Relaxed point defects in CaWO4 (I41/a)

Each is one defect in a periodic cell, named by the atoms that it adds and removes. Nearby atoms may have rearranged, and its site needn't be the most stable one. Unless it was free, the lattice is the bulk crystal's, which may come from another functional.

One O vacancy (Ca10O39W10, charge +2), relaxed in r2SCAN:
59
Lattice="-7.8639 -2.6213 5.671 -7.8639 -2.6213 -5.671 2.6213 -7.8639 5.671" pbc="T T T"
O -6.068 -2.712 -3.203
O -7.127 -5.159 -2.367
Ca -5.301 -6.449 -1.403
W -7.856 -3.873 -1.362
O -3.886 -4.785 -0.511
O -6.604 -8.266 -0.37
O -9.141 -4.68 -0.405
O -6.577 -3.114 -0.356
O -14.388 -4.978 -0.222
O -3.783 -7.494 0.334
O -9.139 -7.31 0.439
O -11.906 -5.7 0.383
O -6.594 -5.701 0.424
O -3.946 -2.135 0.418
O -1.384 -0.489 0.407
Ca -10.444 -9.088 1.301
Ca -5.095 -4.044 1.324
W -2.558 -6.655 1.381
W -13.143 -6.546 1.414
W -7.856 -6.51 1.41
Ca -10.461 -3.952 1.37
W -2.712 -1.259 1.369
Ca -5.264 -9.197 1.482
O -3.347 -5.359 2.341
O -8.818 -10.521 2.356
O -12.25 -7.757 2.394
O -7.03 -7.764 2.386
O -1.629 -7.82 2.399
O -8.649 -5.235 2.406
O -1.972 -2.52 2.399
O -9.662 -7.828 3.214
O -4.349 -7.814 3.195
O -11.271 -5.24 3.24
O -6.031 -5.22 3.207
O -6.074 -10.469 3.347
O -0.675 -5.294 3.327
O -4.666 -2.723 3.332
W -5.23 -6.545 4.135
Ca -7.866 -9.157 4.223
W -10.51 -6.569 4.168
Ca -2.637 -9.188 4.258
W 0.155 -6.548 4.253
Ca -2.62 -3.934 4.258
W -10.594 -11.985 4.406
Ca -7.868 -4.117 4.395
O -9.268 -11.012 5.132
O -6.498 -7.34 5.085
O -1.118 -7.42 5.173
O -9.281 -5.785 5.211
O -3.984 -5.783 5.181
O -9.184 -8.422 6.101
O -6.531 -4.841 6.187
O -6.379 -9.857 6.316
O -3.973 -8.417 6.313
Ca -8.038 -6.454 7.084
W -5.306 -8.915 7.369
O -6.108 -7.435 7.817
O -6.445 -10.098 8.882
O -3.962 -8.572 8.933

One Ca vacancy (Ca9O40W10, charge -2), relaxed in r2SCAN:
59
Lattice="-7.8639 -2.6213 5.671 -7.8639 -2.6213 -5.671 2.6213 -7.8639 5.671" pbc="T T T"
O -5.991 -2.83 -3.157
O -7.062 -5.3 -2.354
Ca -5.238 -6.621 -1.374
W -7.837 -3.991 -1.396
O -6.727 -8.309 -0.495
O -14.236 -4.802 -0.497
O -3.918 -4.699 -0.457
O -9.087 -4.817 -0.388
O -6.607 -3.111 -0.414
O -3.724 -7.305 0.314
O -1.509 -0.565 0.318
O -9.166 -7.38 0.476
O -11.801 -5.73 0.479
O -6.548 -5.729 0.451
O -3.928 -2.112 0.453
Ca -10.484 -9.174 1.413
W -13.099 -6.586 1.399
W -2.588 -6.551 1.43
W -7.867 -6.526 1.397
Ca -10.479 -3.937 1.413
Ca -5.237 -3.932 1.416
W -2.647 -1.319 1.431
O -3.445 -5.253 2.35
O -1.792 -2.618 2.35
O -8.689 -10.488 2.381
O -12.306 -7.869 2.373
O -1.793 -7.868 2.379
O -8.66 -5.245 2.375
O -7.043 -2.577 2.389
O -7.116 -7.664 2.512
O -11.304 -10.545 3.243
O -0.88 -5.329 3.216
O -4.355 -2.541 3.218
O -6.109 -10.666 3.324
O -9.719 -7.854 3.285
O -4.374 -7.692 3.325
O -11.248 -5.257 3.285
O -6.039 -5.194 3.316
W -10.424 -11.776 4.223
Ca -7.796 -9.175 4.202
Ca -2.682 -9.178 4.203
W -0.052 -6.578 4.223
Ca -2.618 -3.935 4.249
W -10.482 -6.555 4.25
W -5.261 -6.5 4.277
Ca -7.861 -3.87 4.296
O -9.117 -10.999 5.184
O -1.359 -7.354 5.184
O -9.184 -5.791 5.216
O -6.494 -7.378 5.257
O -4.011 -5.672 5.283
O -6.5 -9.995 6.108
O -9.17 -8.379 6.124
O -3.976 -8.359 6.11
O -6.551 -4.761 6.119
W -5.238 -9.178 7.084
Ca -7.863 -6.56 7.087
O -6.057 -7.917 8.062
O -7.038 -10.433 8.915

One W vacancy (Ca10O40W9, charge -6), loosely relaxed in r2SCAN:
59
Lattice="-7.8639 -2.6213 5.671 -7.8639 -2.6213 -5.671 2.6213 -7.8639 5.671" pbc="T T T"
O -5.934 -2.641 -3.341
O -7.174 -5.017 -2.096
Ca -5.378 -6.481 -1.401
W -7.996 -3.68 -1.116
O -3.946 -4.641 -0.452
O -6.497 -2.973 -0.416
O -6.663 -8.342 -0.303
O -8.931 -5.095 -0.226
O -3.795 -2.049 0.372
O -9.238 -7.45 0.477
O -3.91 -7.243 0.501
O -11.735 -5.655 0.477
O -1.331 -0.619 0.501
O -6.444 -5.744 0.591
Ca -10.541 -9.169 1.308
W -7.893 -6.561 1.31
W -13.078 -6.544 1.311
Ca -10.43 -3.937 1.308
Ca -5.243 -9.174 1.415
W -2.63 -6.524 1.521
Ca -5.237 -3.876 1.523
W -2.613 -1.339 1.52
O -8.672 -10.375 2.24
O -1.813 -7.973 2.24
O -7.173 -7.841 2.331
O -3.52 -5.18 2.356
O -1.724 -2.682 2.354
O -12.37 -7.728 2.458
O -8.601 -5.376 2.456
O -6.539 -2.653 2.864
O -6.072 -10.592 3.135
O -4.412 -7.755 3.135
O -1.164 -5.484 3.057
O -4.079 -2.377 3.055
O -11.446 -10.429 3.245
O -9.775 -7.878 3.284
O -11.195 -5.228 3.283
O -5.932 -5.468 3.575
W -10.736 -11.927 3.945
W 0.25 -6.419 3.948
Ca -7.934 -9.309 4.234
Ca -2.551 -9.039 4.234
W -10.485 -6.552 4.252
Ca -7.729 -4.001 4.268
Ca -2.621 -3.931 4.251
W -5.108 -6.803 4.555
O -9.4 -11.105 4.925
O -1.085 -7.243 4.927
O -9.159 -5.843 5.219
O -6.605 -7.512 5.258
O -11.69 -12.623 5.364
O -4.176 -5.388 5.447
O -6.584 -10.498 5.639
O -3.897 -7.849 5.637
O -9.308 -8.437 6.046
O -6.664 -4.738 6.261
Ca -7.869 -6.606 7.196
O -6.568 -7.831 8.537
O -6.906 -10.539 8.918

One W vacancy (Ca10O40W9, charge -5, atomic moments summing to 0.9 μB), loosely relaxed in r2SCAN:
59
Lattice="-7.8639 -2.6213 5.671 -7.8639 -2.6213 -5.671 2.6213 -7.8639 5.671" pbc="T T T"
O -5.938 -2.638 -3.337
O -7.161 -5.011 -2.088
Ca -5.376 -6.474 -1.399
W -7.993 -3.67 -1.131
O -3.944 -4.645 -0.454
O -6.507 -2.941 -0.426
O -6.646 -8.343 -0.309
O -8.946 -5.071 -0.246
O -3.799 -2.055 0.377
O -9.221 -7.44 0.461
O -3.912 -7.247 0.497
O -11.753 -5.666 0.458
O -1.329 -0.614 0.498
O -6.453 -5.737 0.586
Ca -10.527 -9.156 1.342
W -7.888 -6.562 1.321
W -13.085 -6.542 1.322
Ca -10.441 -3.949 1.338
Ca -5.244 -9.173 1.415
W -2.631 -6.53 1.511
Ca -5.225 -3.892 1.486
W -2.612 -1.332 1.509
O -8.679 -10.383 2.245
O -1.806 -7.965 2.243
O -7.169 -7.842 2.335
O -3.512 -5.198 2.372
O -1.735 -2.665 2.374
O -12.363 -7.732 2.453
O -8.608 -5.372 2.452
O -6.523 -2.66 2.847
O -6.071 -10.573 3.141
O -4.413 -7.775 3.142
O -1.142 -5.471 3.076
O -4.106 -2.394 3.076
O -11.474 -10.438 3.255
O -9.77 -7.876 3.284
O -11.197 -5.229 3.283
O -5.945 -5.47 3.584
W -10.746 -11.922 3.963
W 0.261 -6.42 3.96
Ca -7.941 -9.306 4.231
Ca -2.541 -9.04 4.229
W -10.484 -6.552 4.251
Ca -7.733 -4.01 4.273
Ca -2.619 -3.935 4.251
W -5.113 -6.813 4.539
O -9.402 -11.093 4.918
O -1.08 -7.254 4.919
O -6.597 -7.542 5.249
O -9.161 -5.839 5.22
O -11.709 -12.622 5.359
O -4.16 -5.414 5.426
O -6.59 -10.513 5.653
O -3.89 -7.832 5.652
O -9.306 -8.431 6.049
O -6.655 -4.746 6.258
Ca -7.881 -6.597 7.167
O -6.581 -7.824 8.523
O -6.875 -10.53 8.927

One interstitial O atom (Ca10O41W10, charge -2), loosely relaxed in r2SCAN:
61
Lattice="-7.8639 -2.6213 5.671 -7.8639 -2.6213 -5.671 2.6213 -7.8639 5.671" pbc="T T T"
O -6.026 -2.736 -3.348
O -6.996 -5.228 -2.455
Ca -5.213 -6.595 -1.455
W -7.842 -3.963 -1.51
O -9.062 -4.761 -0.478
O -3.811 -4.69 -0.456
O -6.595 -3.123 -0.543
O -6.607 -8.069 -0.315
O -9.069 -7.429 0.339
O -3.911 -7.344 0.389
O -11.733 -5.792 0.437
O -6.477 -5.609 0.427
O -3.712 -1.967 0.454
O -0.879 -0.913 0.627
O -7.963 -9.807 0.851
Ca -5.32 -9.237 1.298
W -7.717 -6.62 1.262
Ca -10.289 -9.375 1.352
W -2.569 -6.656 1.351
W -13.018 -6.613 1.383
Ca -10.433 -3.986 1.395
Ca -5.149 -3.928 1.404
W -2.473 -1.188 1.492
O -1.785 -7.97 2.262
O -8.611 -5.414 2.25
O -7.123 -2.65 2.343
O -12.207 -7.82 2.436
O -6.965 -7.734 2.438
O -3.333 -5.39 2.375
O -1.813 -2.629 2.447
O -8.771 -10.913 2.857
O -11.321 -10.626 3.195
O -6.092 -10.552 3.217
O -9.653 -7.988 3.222
O -4.397 -7.865 3.245
O -11.215 -5.312 3.202
O -5.983 -5.294 3.264
O -0.666 -5.263 3.358
O -4.486 -2.813 3.351
W -10.419 -6.637 4.129
W -10.37 -11.824 4.164
Ca -7.86 -9.217 4.247
Ca -2.585 -9.21 4.157
W -5.22 -6.602 4.228
Ca -2.576 -4.038 4.199
Ca -7.787 -3.964 4.262
W -0.13 -6.509 4.578
O -1.791 -7.216 4.811
O -9.096 -5.895 5.048
O -11.687 -12.577 5.142
O -6.471 -7.433 5.217
O -9.275 -11.011 5.349
O -4.002 -5.79 5.253
O -6.55 -10.006 6.14
O -3.945 -8.463 6.059
O -9.163 -8.406 6.095
O -6.379 -4.835 6.064
W -5.238 -9.184 7.06
Ca -7.894 -6.558 7.099
O -6.005 -7.88 8.001
O -7.103 -10.387 9.34

One interstitial Ca atom (Ca11O40W10, charge +2), loosely relaxed in r2SCAN:
61
Lattice="-7.8639 -2.6213 5.671 -7.8639 -2.6213 -5.671 2.6213 -7.8639 5.671" pbc="T T T"
Ca -7.869 -3.955 -4.006
O -5.93 -2.842 -3.562
O -7.145 -5.103 -2.202
Ca -5.261 -6.517 -1.481
W -7.86 -3.921 -1.038
O -6.599 -8.351 -0.47
O -14.359 -4.822 -0.518
O -3.815 -4.754 -0.473
O -9.203 -4.819 -0.265
O -6.521 -3.026 -0.24
O -11.648 -5.715 0.292
O -9.134 -7.428 0.369
O -3.975 -7.292 0.395
O -6.709 -5.642 0.391
O -4.048 -2.163 0.352
W -12.853 -6.682 1.171
Ca -5.255 -8.858 1.344
Ca -10.475 -9.167 1.393
W -2.642 -6.564 1.354
W -7.94 -6.547 1.368
Ca -5.187 -4.01 1.415
Ca -10.564 -3.911 1.43
W -2.928 -1.363 1.46
O -1.9 -7.864 2.325
O -7.063 -7.789 2.314
O -1.825 -2.557 2.273
O -8.813 -10.486 2.434
O -12.202 -7.834 2.359
O -8.737 -5.319 2.401
O -3.365 -5.27 2.353
O -6.943 -2.52 2.437
O -4.306 -2.467 3.078
O -9.621 -7.796 3.223
O -0.79 -5.357 3.224
O -11.376 -10.508 3.26
O -4.43 -7.736 3.275
O -11.298 -5.284 3.258
O -6.043 -5.308 3.266
O -5.921 -10.599 3.445
W -10.53 -11.815 4.137
Ca -7.884 -3.954 4.07
Ca -7.881 -9.21 4.186
Ca -2.647 -9.192 4.18
W -10.438 -6.537 4.211
Ca -2.534 -3.935 4.167
W -0.024 -6.588 4.277
W -5.262 -6.533 4.302
O -9.338 -11.007 5.182
O -6.543 -7.454 5.154
O -1.349 -7.388 5.187
O -9.173 -5.74 5.223
O -4.035 -5.619 5.304
O -9.191 -8.467 6.034
O -3.986 -8.28 6.045
O -6.413 -4.895 6.009
O -6.391 -10.116 6.073
O 0.978 -8.348 6.178
W -5.158 -9.2 7.039
Ca -7.881 -6.904 6.972
O -6.044 -7.962 7.974
O -7.081 -10.466 8.964

One interstitial Ca atom (Ca11O40W10, charge +1, atomic moments summing to 0.9 μB), loosely relaxed in r2SCAN:
61
Lattice="-7.8639 -2.6213 5.671 -7.8639 -2.6213 -5.671 2.6213 -7.8639 5.671" pbc="T T T"
Ca -7.858 -3.959 -3.896
O -5.915 -2.819 -3.548
O -7.14 -5.206 -2.206
Ca -5.293 -6.509 -1.48
W -7.869 -3.918 -1.028
O -6.599 -8.352 -0.465
O -14.364 -4.82 -0.511
O -3.82 -4.771 -0.469
O -9.256 -4.861 -0.327
O -6.48 -2.98 -0.302
O -11.667 -5.709 0.289
O -4.021 -2.172 0.336
O -9.138 -7.446 0.366
O -3.979 -7.314 0.4
O -6.7 -5.631 0.403
W -12.865 -6.675 1.176
W -2.645 -6.569 1.346
Ca -10.479 -9.168 1.398
Ca -5.285 -8.894 1.393
W -7.953 -6.526 1.35
Ca -5.204 -3.987 1.39
Ca -10.546 -3.922 1.406
W -2.898 -1.338 1.421
O -1.893 -7.865 2.32
O -7.079 -7.751 2.318
O -3.368 -5.269 2.34
O -1.85 -2.566 2.251
O -8.808 -10.487 2.416
O -12.201 -7.838 2.352
O -8.739 -5.3 2.394
O -6.957 -2.538 2.421
O -4.332 -2.471 3.093
O -9.627 -7.799 3.231
O -0.795 -5.381 3.237
O -11.371 -10.512 3.263
O -4.428 -7.711 3.275
O -11.289 -5.295 3.257
O -6.04 -5.287 3.277
O -5.937 -10.495 3.424
Ca -7.886 -3.951 4.107
W -10.528 -11.811 4.15
Ca -7.843 -9.23 4.185
Ca -2.659 -9.208 4.168
W -10.441 -6.546 4.221
Ca -2.532 -3.924 4.159
W -0.021 -6.602 4.292
W -5.265 -6.518 4.309
O -9.33 -10.993 5.187
O -6.537 -7.447 5.166
O -1.337 -7.412 5.211
O -9.169 -5.745 5.222
O -4.028 -5.612 5.302
O -9.189 -8.459 6.039
O -3.979 -8.262 6.038
O -6.43 -4.888 6.017
O -6.405 -10.13 6.069
O 1.035 -8.331 6.16
W -5.147 -9.221 7.006
Ca -7.865 -6.877 7.015
O -6.033 -8.001 7.963
O -7.087 -10.481 8.974

One interstitial W atom (Ca10O40W11, charge +6), relaxed in r2SCAN:
61
Lattice="-7.8639 -2.6213 5.671 -7.8639 -2.6213 -5.671 2.6213 -7.8639 5.671" pbc="T T T"
O -6.213 -2.657 -3.242
O -9.039 -3.1 -2.562
O -7.051 -5.349 -2.293
Ca -5.256 -6.677 -1.37
W -7.941 -4.068 -1.446
O -3.738 -4.526 -0.678
O -6.638 -8.436 -0.507
O -6.763 -3.12 -0.484
O -9.132 -4.882 -0.414
O -9.016 -7.659 0.29
O -11.959 -5.452 0.286
O -6.745 -5.824 0.54
O -3.944 -7.285 0.559
O -1.303 -0.597 0.564
O -3.776 -2.373 0.75
W -2.622 -3.934 0.817
Ca -10.589 -9.284 1.344
Ca -10.383 -3.825 1.347
Ca -5.247 -9.178 1.35
W -7.944 -6.773 1.44
W -13.033 -6.339 1.437
Ca -5.692 -3.974 1.426
W -2.611 -6.851 1.63
W -2.638 -1.018 1.638
O -3.531 -4.998 2.036
O -1.715 -2.879 2.04
O -8.639 -10.139 2.404
O -1.844 -8.201 2.416
O -6.899 -7.833 2.432
O -12.028 -7.563 2.441
O -8.947 -5.546 2.445
O -7.163 -2.581 2.382
O -9.518 -7.911 2.91
O -11.456 -5.195 2.911
O -4.075 -7.393 3.103
O -1.292 -5.811 3.346
O -3.935 -2.043 3.35
O -11.168 -10.466 3.411
O -6.059 -5.143 3.376
W -10.49 -6.555 3.535
W -5.168 -6.424 4.222
Ca -2.636 -9.327 4.331
Ca -7.851 -9.025 4.331
Ca -2.618 -3.936 4.335
Ca -7.853 -3.819 4.3
W -10.344 -11.637 4.441
W -0.14 -6.718 4.435
O -9.375 -5.965 4.995
O -11.711 -12.546 5.16
O -6.345 -7.371 5.187
O -3.974 -5.61 5.252
O -9.405 -10.526 5.589
O -1.084 -7.827 5.58
O -6.562 -9.937 6.051
O -3.923 -8.418 6.052
O -6.365 -4.67 6.21
O -9.334 -8.119 6.417
W -5.242 -9.178 7.005
Ca -7.417 -6.524 7.101
O -5.938 -7.909 8.054
O -7.175 -10.51 9.077

One interstitial W atom (Ca10O40W11, charge +5, atomic moments summing to 0.9 μB), loosely relaxed in r2SCAN:
61
Lattice="-7.8639 -2.6213 5.671 -7.8639 -2.6213 -5.671 2.6213 -7.8639 5.671" pbc="T T T"
O -6.205 -2.664 -3.228
O -9.006 -3.065 -2.587
O -7.058 -5.338 -2.315
W -7.935 -4.05 -1.461
Ca -5.26 -6.639 -1.385
O -3.865 -4.587 -0.648
O -6.62 -8.406 -0.479
O -6.76 -3.114 -0.485
O -9.147 -4.855 -0.447
O -9.041 -7.637 0.329
O -11.934 -5.472 0.327
O -3.946 -7.322 0.528
O -6.734 -5.805 0.516
O -1.304 -0.555 0.529
W -2.622 -3.935 0.74
O -3.761 -2.349 0.68
Ca -10.571 -9.255 1.374
Ca -5.246 -9.179 1.369
W -7.928 -6.75 1.437
W -13.046 -6.363 1.434
Ca -5.643 -3.972 1.416
Ca -10.4 -3.855 1.375
W -2.631 -6.829 1.593
W -2.616 -1.042 1.599
O -3.469 -5.036 2.071
O -1.776 -2.839 2.073
O -8.661 -10.215 2.428
O -1.825 -8.132 2.433
O -6.904 -7.827 2.443
O -12.058 -7.565 2.417
O -8.913 -5.545 2.419
O -7.146 -2.587 2.376
O -9.548 -7.941 3.046
O -11.423 -5.166 3.047
O -4.105 -7.429 3.081
O -1.17 -5.73 3.339
O -4.062 -2.128 3.342
O -11.216 -10.481 3.403
O -6.05 -5.154 3.355
W -10.488 -6.555 3.674
W -5.173 -6.442 4.208
Ca -2.629 -9.298 4.323
Ca -7.858 -9.052 4.323
Ca -7.849 -3.853 4.283
Ca -2.621 -3.936 4.295
W -10.388 -11.656 4.433
W -0.097 -6.698 4.429
O -9.244 -5.905 5.023
O -11.731 -12.573 5.188
O -6.349 -7.377 5.186
O -3.961 -5.637 5.222
O -9.403 -10.568 5.568
O -1.088 -7.782 5.559
O -6.559 -9.946 6.063
O -3.927 -8.41 6.065
O -6.376 -4.688 6.187
O -9.348 -8.142 6.349
W -5.243 -9.179 7.015
Ca -7.465 -6.524 7.089
O -5.957 -7.904 8.048
O -7.131 -10.494 9.07

O in place of one Ca atom (Ca9O41W10, charge +2), loosely relaxed in r2SCAN:
60
Lattice="-7.8639 -2.6213 5.671 -7.8639 -2.6213 -5.671 2.6213 -7.8639 5.671" pbc="T T T"
O -5.968 -2.715 -3.211
O -7.004 -5.196 -2.47
Ca -5.205 -6.609 -1.429
W -7.793 -4.001 -1.398
O -6.524 -3.148 -0.484
O -6.78 -8.211 -0.448
O -14.16 -4.986 -0.374
O -3.79 -4.764 -0.435
O -8.898 -5.018 -0.282
O -3.773 -7.428 0.293
O -9.225 -7.443 0.39
O -6.473 -5.709 0.422
O -1.443 -0.519 0.441
O -11.704 -5.78 0.526
O -3.853 -2.12 0.476
W -7.998 -6.352 1.101
Ca -10.487 -9.233 1.444
W -2.628 -6.597 1.362
W -13.07 -6.498 1.402
Ca -5.199 -3.885 1.4
Ca -10.523 -3.891 1.476
W -2.618 -1.307 1.487
O -5.689 -7.952 2.113
O -3.553 -5.387 2.347
O -8.667 -5.273 2.318
O -8.701 -10.501 2.436
O -1.924 -7.876 2.407
O -12.281 -7.778 2.359
O -7.027 -7.631 2.407
O -7.038 -2.553 2.435
O -1.785 -2.617 2.438
O -4.869 -7.516 3.093
O -9.586 -7.818 3.227
O -0.951 -5.337 3.213
O -11.337 -10.605 3.287
O -11.215 -5.278 3.319
O -6.183 -5.1 3.311
O -4.364 -2.556 3.256
O -6.124 -10.684 3.387
Ca -2.647 -3.977 4.202
W -10.471 -11.842 4.284
Ca -7.88 -9.274 4.285
Ca -2.565 -9.215 4.297
W -10.398 -6.573 4.251
W -0.09 -6.519 4.27
Ca -7.989 -3.753 4.305
W -5.606 -6.127 4.627
O -3.925 -5.857 5.117
O -9.17 -11.06 5.245
O -6.594 -7.496 5.203
O -1.329 -7.374 5.242
O -9.11 -5.769 5.201
O -6.379 -4.975 5.991
O -6.464 -10.106 6.114
O -9.183 -8.418 6.105
O -4.011 -8.408 6.085
W -5.26 -9.196 7.094
Ca -7.944 -6.617 7.13
O -6.088 -7.899 8.029
O -7.089 -10.374 8.947

O in place of one Ca atom (Ca9O41W10, charge -2), loosely relaxed in r2SCAN:
60
Lattice="-7.8639 -2.6213 5.671 -7.8639 -2.6213 -5.671 2.6213 -7.8639 5.671" pbc="T T T"
O -5.997 -2.832 -3.164
O -6.994 -5.315 -2.409
O -8.753 -3.038 -2.219
Ca -5.183 -6.624 -1.386
W -7.701 -4.09 -1.308
O -6.78 -8.206 -0.524
O -14.273 -4.759 -0.509
O -3.884 -4.712 -0.475
O -6.544 -3.006 -0.445
O -9.002 -4.968 -0.288
O -6.586 -5.497 0.234
O -9.304 -7.37 0.429
O -3.764 -7.29 0.407
O -3.893 -2.11 0.434
O -1.466 -0.558 0.394
O -11.831 -5.703 0.485
W -8.017 -6.293 1.11
Ca -10.454 -9.181 1.441
W -13.087 -6.602 1.414
Ca -10.518 -3.91 1.444
Ca -5.2 -3.909 1.398
W -2.608 -6.547 1.501
W -2.626 -1.349 1.457
O -7.111 -7.472 2.094
O -8.672 -5.172 2.346
O -1.81 -2.699 2.333
O -8.733 -10.592 2.449
O -1.751 -7.869 2.413
O -12.248 -7.848 2.41
O -3.443 -5.189 2.352
O -7.009 -2.548 2.384
O -6.567 -8.669 2.47
O -0.912 -5.353 3.183
O -4.385 -2.593 3.228
O -11.303 -10.52 3.264
O -9.625 -7.864 3.292
O -4.231 -7.565 3.338
O -11.223 -5.279 3.273
O -6.025 -5.22 3.326
W -10.429 -11.791 4.206
Ca -2.632 -9.164 4.204
W -10.446 -6.577 4.232
W -0.061 -6.559 4.22
Ca -2.67 -3.94 4.23
Ca -7.825 -9.267 4.276
W -5.227 -6.483 4.315
Ca -7.853 -3.872 4.315
O -9.143 -11.038 5.211
O -6.501 -7.413 5.202
O -1.33 -7.347 5.219
O -9.163 -5.787 5.198
O -4.039 -5.623 5.36
O -6.491 -10.044 6.137
O -9.21 -8.408 6.139
O -3.986 -8.314 6.092
O -6.54 -4.773 6.127
W -5.224 -9.176 7.066
Ca -7.869 -6.582 7.061
O -6.057 -7.928 8.044
O -7.012 -10.431 8.969

O in place of one Ca atom (Ca9O41W10, charge -4), loosely relaxed in r2SCAN:
60
Lattice="-7.8639 -2.6213 5.671 -7.8639 -2.6213 -5.671 2.6213 -7.8639 5.671" pbc="T T T"
O -5.921 -2.819 -3.229
O -7.054 -5.369 -2.388
O -8.751 -2.972 -2.372
Ca -5.24 -6.682 -1.352
W -7.837 -4.099 -1.391
O -6.909 -8.325 -0.63
O -4.068 -4.726 -0.602
O -6.63 -3.11 -0.49
O -9.097 -4.907 -0.355
O -6.632 -5.72 0.297
O -1.488 -0.613 0.311
O -9.398 -7.378 0.403
O -11.888 -5.732 0.383
O -3.979 -2.121 0.424
O -3.728 -7.25 0.594
W -8.005 -6.529 1.196
Ca -5.282 -3.947 1.314
Ca -10.528 -9.187 1.426
W -13.114 -6.661 1.355
Ca -10.502 -3.96 1.366
W -2.677 -1.344 1.392
W -2.563 -6.434 1.649
O -3.306 -4.8 1.959
O -7.289 -7.766 2.186
O -8.639 -5.3 2.342
O -8.704 -10.518 2.364
O -7.014 -2.642 2.375
O -1.844 -2.606 2.366
O -12.299 -7.853 2.453
O -1.482 -7.811 2.456
O -5.921 -5.379 3.205
O -11.217 -5.281 3.199
O -0.987 -5.345 3.161
O -4.431 -2.576 3.199
O -11.324 -10.532 3.276
O -9.709 -7.91 3.302
O -3.403 -6.691 3.502
O -5.157 -8.391 3.673
Ca -7.584 -9.095 4.126
Ca -2.866 -9.028 4.057
W -0.141 -6.694 4.061
W -10.429 -11.793 4.222
W -10.565 -6.611 4.193
Ca -2.838 -4.13 4.171
W -5.229 -6.672 4.267
Ca -7.85 -3.979 4.285
O -11.691 -12.6 5.156
O -9.108 -11.025 5.15
O -1.302 -7.428 5.202
O -6.712 -7.147 5.249
O -9.326 -5.831 5.226
O -4.334 -5.676 5.578
O -6.488 -9.997 6.086
O -9.142 -8.473 6.172
O -4.023 -8.368 6.169
O -6.738 -4.653 6.225
W -5.263 -9.225 7.134
Ca -7.98 -6.57 7.07
O -6.096 -7.941 8.066
O -6.88 -10.48 8.885

O in place of one Ca atom (Ca9O41W10, charge +1, atomic moments summing to 0.9 μB), loosely relaxed in r2SCAN:
60
Lattice="-7.8639 -2.6213 5.671 -7.8639 -2.6213 -5.671 2.6213 -7.8639 5.671" pbc="T T T"
O -5.963 -2.714 -3.215
O -6.992 -5.203 -2.452
Ca -5.193 -6.614 -1.422
W -7.79 -4 -1.398
O -3.81 -4.753 -0.464
O -6.517 -3.154 -0.486
O -6.78 -8.207 -0.431
O -14.149 -5.001 -0.35
O -8.892 -5.015 -0.28
O -3.752 -7.426 0.292
O -9.238 -7.433 0.395
O -6.465 -5.721 0.446
O -1.432 -0.512 0.438
O -11.69 -5.771 0.517
O -3.851 -2.119 0.479
W -7.999 -6.36 1.112
Ca -10.484 -9.244 1.449
W -2.634 -6.586 1.375
W -13.072 -6.479 1.374
Ca -5.192 -3.885 1.405
Ca -10.526 -3.867 1.48
W -2.61 -1.3 1.486
O -5.724 -7.996 2.125
O -12.295 -7.772 2.318
O -3.543 -5.355 2.324
O -8.67 -5.267 2.314
O -8.688 -10.496 2.427
O -1.935 -7.87 2.424
O -7.073 -7.675 2.416
O -7.054 -2.571 2.42
O -1.776 -2.6 2.438
O -4.904 -7.563 3.09
O -9.602 -7.81 3.223
O -0.933 -5.326 3.233
O -11.328 -10.617 3.295
O -11.206 -5.264 3.317
O -6.197 -5.118 3.309
O -4.384 -2.561 3.266
O -6.101 -10.671 3.381
W -10.397 -6.563 4.25
Ca -2.649 -3.976 4.171
W -10.462 -11.84 4.298
Ca -7.887 -9.276 4.275
Ca -2.551 -9.213 4.3
W -0.09 -6.516 4.282
Ca -7.99 -3.743 4.301
W -5.626 -6.124 4.639
O -3.935 -5.859 5.101
O -9.133 -11.074 5.227
O -6.6 -7.505 5.206
O -1.334 -7.37 5.245
O -9.1 -5.767 5.2
O -6.397 -4.978 5.989
O -6.466 -10.096 6.112
O -9.174 -8.421 6.112
O -4.005 -8.414 6.078
W -5.257 -9.196 7.092
Ca -7.95 -6.622 7.142
O -6.07 -7.889 8.021
O -7.086 -10.364 8.955

O in place of one Ca atom (Ca9O41W10, charge -1, atomic moments summing to 0.8 μB), loosely relaxed in r2SCAN:
60
Lattice="-7.8639 -2.6213 5.671 -7.8639 -2.6213 -5.671 2.6213 -7.8639 5.671" pbc="T T T"
O -6.001 -2.825 -3.178
O -6.983 -5.306 -2.415
O -8.749 -2.993 -2.261
Ca -5.156 -6.593 -1.414
W -7.708 -4.06 -1.361
O -14.261 -4.785 -0.463
O -6.532 -3.048 -0.462
O -6.906 -8.02 -0.384
O -3.863 -4.694 -0.447
O -8.946 -5.006 -0.319
O -3.742 -7.33 0.325
O -6.513 -5.544 0.283
O -9.32 -7.38 0.424
O -3.905 -2.058 0.447
O -1.465 -0.532 0.384
O -11.808 -5.702 0.463
W -7.966 -6.363 1.006
W -13.076 -6.584 1.4
W -2.6 -6.563 1.43
Ca -10.509 -3.911 1.446
Ca -5.189 -3.884 1.421
Ca -10.496 -9.207 1.452
W -2.619 -1.321 1.459
O -6.67 -8.739 2.141
O -8.579 -5.306 2.275
O -3.462 -5.271 2.347
O -1.816 -2.685 2.333
O -8.667 -10.501 2.422
O -1.803 -7.877 2.382
O -12.242 -7.827 2.402
O -7.1 -7.493 2.406
O -7.04 -2.592 2.398
O -0.91 -5.343 3.205
O -4.38 -2.537 3.24
O -11.298 -10.559 3.264
O -9.645 -7.886 3.294
O -4.409 -7.674 3.346
O -11.19 -5.27 3.261
O -6.026 -5.195 3.338
Ca -2.661 -9.154 4.198
W -10.437 -6.579 4.229
Ca -2.705 -3.954 4.197
W -10.428 -11.78 4.266
Ca -7.798 -9.233 4.288
W -5.267 -6.483 4.33
W -0.061 -6.497 4.277
Ca -7.838 -3.865 4.335
O -9.107 -11.007 5.219
O -6.523 -7.412 5.246
O -1.355 -7.316 5.191
O -9.14 -5.779 5.169
O -4.002 -5.677 5.328
O -9.179 -8.39 6.128
O -3.999 -8.358 6.135
O -6.502 -4.794 6.111
O -6.488 -10.053 6.152
W -5.245 -9.184 7.119
Ca -7.865 -6.572 7.065
O -6.067 -7.926 8.105
O -7.008 -10.359 9.02
